Relaxed structures: I41/amd Sn(100) on Ibam Ba2ZnAs2(110)

8 cells of Sn(100) on 3 of Ba2ZnAs2(110), with [001] along [1-13]; the film is strained by +2.5% and −2.9% in the plane and +0.1% along its normal. The learned potential PET-MAD placed the film on the substrate, for up to three pairs of terminations. DFT then relaxed up to 6 Å on each side of the interface, with the rest of the substrate held and the rest of the film rigid, and the same atoms of each slab alone.

The interface (As48Ba48Sn64Zn24), relaxed in r2SCAN+rVV10:
184
Lattice="-9.8144 -7.5479 0 9.8144 -7.5479 0 0 0 48" pbc="T T F"
Ba -0.005 -13.869 6.693
Ba -3.276 -6.322 6.693
Ba 3.267 -6.322 6.693
As -6.545 -6.319 7.362
As -0.002 -6.319 7.362
As 6.541 -6.319 7.362
Ba -3.274 -10.695 8.232
Ba 3.269 -10.695 8.232
Ba -0.002 -3.147 8.232
As -0.004 -11.416 8.667
As -3.275 -3.868 8.667
As 3.268 -3.868 8.667
Zn -1.694 -13.276 9.287
Zn 1.689 -13.277 9.283
Zn -4.965 -5.728 9.287
Zn -1.583 -5.729 9.283
Zn 1.578 -5.728 9.287
Zn 4.96 -5.729 9.283
As -3.272 -7.641 9.748
As 3.27 -7.641 9.748
As -0.001 -0.093 9.748
Ba -6.545 -8.412 10.118
Ba -0.003 -8.412 10.118
Ba 6.54 -8.412 10.118
As -3.274 -12.575 11.135
As 3.269 -12.575 11.135
As -0.002 -5.027 11.135
Ba 0 -12.528 11.934
Ba -3.272 -4.98 11.934
Ba 3.272 -4.98 11.934
Ba -3.271 -9.531 12.621
Ba 3.271 -9.531 12.621
Ba 0 -1.983 12.621
As -6.543 -9.479 13.448
As 0 -9.479 13.448
As 6.543 -9.479 13.448
Ba -6.543 -6.204 14.325
Ba 0 -6.204 14.325
Ba 6.543 -6.204 14.325
As 0 -14.453 14.765
As -3.272 -6.905 14.765
As 3.271 -6.905 14.765
Zn -4.907 -8.823 15.34
Zn -1.636 -8.823 15.34
Zn 1.636 -8.823 15.34
Zn 4.907 -8.823 15.34
Zn -1.636 -1.276 15.34
Zn 1.636 -1.276 15.34
As -3.271 -10.741 15.914
As 3.272 -10.741 15.914
As 0 -3.193 15.914
Ba 0 -11.443 16.354
Ba -3.272 -3.895 16.354
Ba 3.272 -3.895 16.354
As -6.543 -8.168 17.231
As 0 -8.168 17.231
As 6.543 -8.168 17.231
Ba -3.272 -8.116 18.058
Ba 3.272 -8.116 18.058
Ba 0 -0.568 18.058
Ba -6.543 -5.119 18.746
Ba 0 -5.119 18.746
Ba 6.543 -5.119 18.746
As 0 -12.615 19.572
As -3.271 -5.067 19.572
As 3.272 -5.067 19.572
Ba -6.543 -9.34 20.449
Ba 0 -9.34 20.449
Ba 6.543 -9.34 20.449
As -3.271 -10.042 20.89
As 3.271 -10.042 20.89
As 0 -2.494 20.89
Zn -1.636 -11.96 21.464
Zn 1.636 -11.96 21.464
Zn -4.907 -4.412 21.464
Zn -1.636 -4.412 21.464
Zn 1.636 -4.412 21.464
Zn 4.907 -4.412 21.464
As -6.543 -6.33 22.038
As 0 -6.33 22.038
As 6.543 -6.33 22.038
Ba 0 -14.579 22.479
Ba -3.272 -7.031 22.479
Ba 3.271 -7.031 22.479
As 0 -11.304 23.356
As -3.272 -3.756 23.356
As 3.272 -3.756 23.356
Ba -3.272 -11.252 24.182
Ba 3.272 -11.252 24.182
Ba 0 -3.704 24.182
Ba -6.543 -8.255 24.87
Ba 0 -8.255 24.87
Ba 6.543 -8.255 24.87
As -3.276 -8.194 25.71
As 3.286 -8.19 25.728
As 0 -0.669 25.66
Ba 0.003 -12.477 26.658
Ba -3.278 -4.877 26.653
Ba 3.273 -4.849 26.683
As -6.568 -5.627 27.008
As 6.577 -5.598 27.042
As -0.007 -5.592 27.058
Zn -8.224 -7.735 27.544
Zn 8.211 -7.681 27.531
Zn -4.934 -7.619 27.519
Zn -1.618 -7.597 27.514
Zn 1.61 -7.543 27.496
Zn 4.952 -7.543 27.524
As 0.012 -9.464 28.057
As 6.534 -9.445 28.139
As -6.537 -9.458 28.193
Ba 3.278 -10.157 28.763
Ba -3.277 -10.156 28.884
Ba -0.082 -2.738 29.023
As 0.005 -14.463 29.406
As 3.279 -6.914 29.404
As -3.263 -6.828 29.353
Ba -6.542 -6.752 30.086
Ba 0 -7.075 30.188
Ba 6.583 -6.853 30.154
Sn 3.44 -5.397 31.694
Sn -0.101 -0.354 31.967
Sn -3.256 -6.728 32.081
Sn 0.565 -11.252 32.171
Sn 2.875 -9.345 32.416
Sn -3.976 -11.126 32.478
Sn 1.697 -2.868 32.548
Sn -2.6 -2.193 32.652
Sn -0.886 -4.726 32.762
Sn -4.995 -4.242 32.777
Sn -1.578 -9.149 32.896
Sn -5.623 -8.547 32.978
Sn -1.724 -13.118 33.067
Sn 5.189 -7.488 33.223
Sn -7.693 -6.199 33.198
Sn 1.268 -6.923 33.269
Sn 1.622 -10.443 35.023
Sn 4.913 -4.205 35.249
Sn 0.439 -3.803 35.372
Sn -1.406 -1.413 35.409
Sn -3.809 -3.302 35.492
Sn -2.544 -9.862 35.629
Sn -6.946 -9.523 35.575
Sn -4.473 -7.564 35.647
Sn -2.011 -5.724 35.564
Sn -0.733 -12.261 35.721
Sn 3.983 -8.626 35.723
Sn -0.086 -8.039 35.73
Sn 2.516 -5.979 35.716
Sn -6.253 -5.143 35.686
Sn -8.793 -7.155 35.764
Sn 6.581 -6.635 35.79
Sn -1.889 -13.146 38.55
Sn 0.565 -11.259 38.55
Sn 3.019 -9.372 38.55
Sn -5.569 -8.429 38.55
Sn 5.472 -7.485 38.55
Sn -3.115 -6.542 38.55
Sn -0.662 -4.655 38.55
Sn 1.792 -2.768 38.55
Sn -3.981 -10.983 38.551
Sn -1.527 -9.096 38.551
Sn 0.926 -7.209 38.551
Sn -7.661 -6.266 38.551
Sn 3.38 -5.322 38.551
Sn -5.208 -4.379 38.551
Sn -2.754 -2.492 38.551
Sn -0.3 -0.605 38.551
Sn -0.827 -12.328 41.319
Sn 1.626 -10.441 41.319
Sn -2.582 -9.906 41.322
Sn -6.961 -9.498 41.319
Sn 4.08 -8.554 41.319
Sn -0.129 -8.019 41.322
Sn -4.508 -7.611 41.319
Sn -8.716 -7.075 41.322
Sn 6.534 -6.667 41.319
Sn 2.325 -6.132 41.322
Sn -2.054 -5.724 41.319
Sn -6.263 -5.188 41.322
Sn 4.779 -4.245 41.322
Sn 0.4 -3.837 41.319
Sn -3.809 -3.301 41.322
Sn -1.355 -1.414 41.322

The strained slab of I41/amd Sn(100) alone (Sn64), relaxed in r2SCAN+rVV10:
64
Lattice="-9.8144 -7.5479 0 9.8144 -7.5479 0 0 0 21.6" pbc="T T F"
Sn -2.003 -13.227 6.56
Sn 0.451 -11.339 6.56
Sn -3.857 -10.88 6.564
Sn 2.904 -9.453 6.56
Sn -1.404 -8.993 6.564
Sn -5.683 -8.509 6.56
Sn 5.358 -7.566 6.559
Sn 1.05 -7.106 6.564
Sn -3.23 -6.622 6.56
Sn -7.537 -6.162 6.564
Sn 3.504 -5.219 6.564
Sn -0.776 -4.735 6.559
Sn -5.084 -4.275 6.564
Sn 1.678 -2.848 6.559
Sn -2.63 -2.388 6.564
Sn -0.177 -0.501 6.564
Sn -0.841 -12.333 9.338
Sn 1.613 -10.446 9.338
Sn -2.575 -9.892 9.34
Sn -6.976 -9.503 9.338
Sn 4.066 -8.559 9.338
Sn -0.122 -8.005 9.341
Sn -4.522 -7.616 9.339
Sn -8.709 -7.062 9.341
Sn 6.52 -6.672 9.338
Sn 2.332 -6.118 9.341
Sn -2.069 -5.729 9.338
Sn -6.256 -5.175 9.34
Sn 4.786 -4.231 9.341
Sn 0.385 -3.842 9.338
Sn -3.802 -3.288 9.34
Sn -1.348 -1.401 9.341
Sn -1.899 -13.143 12.28
Sn 0.554 -11.257 12.28
Sn -3.991 -10.98 12.281
Sn 3.008 -9.37 12.28
Sn -1.538 -9.094 12.281
Sn -5.58 -8.426 12.28
Sn 5.462 -7.482 12.28
Sn 0.916 -7.207 12.281
Sn -3.126 -6.539 12.28
Sn -7.672 -6.263 12.281
Sn 3.369 -5.32 12.281
Sn -0.672 -4.652 12.28
Sn -5.218 -4.376 12.281
Sn 1.781 -2.765 12.28
Sn -2.765 -2.489 12.281
Sn -0.311 -0.602 12.281
Sn -0.838 -12.325 15.049
Sn 1.616 -10.438 15.049
Sn -6.972 -9.495 15.049
Sn 4.069 -8.552 15.049
Sn -4.518 -7.608 15.049
Sn 6.523 -6.665 15.049
Sn -2.065 -5.721 15.049
Sn 0.389 -3.834 15.049
Sn -2.593 -9.903 15.052
Sn -0.139 -8.016 15.052
Sn -8.727 -7.072 15.052
Sn 2.314 -6.129 15.052
Sn -6.273 -5.186 15.052
Sn 4.768 -4.242 15.052
Sn -3.82 -3.298 15.052
Sn -1.366 -1.411 15.052
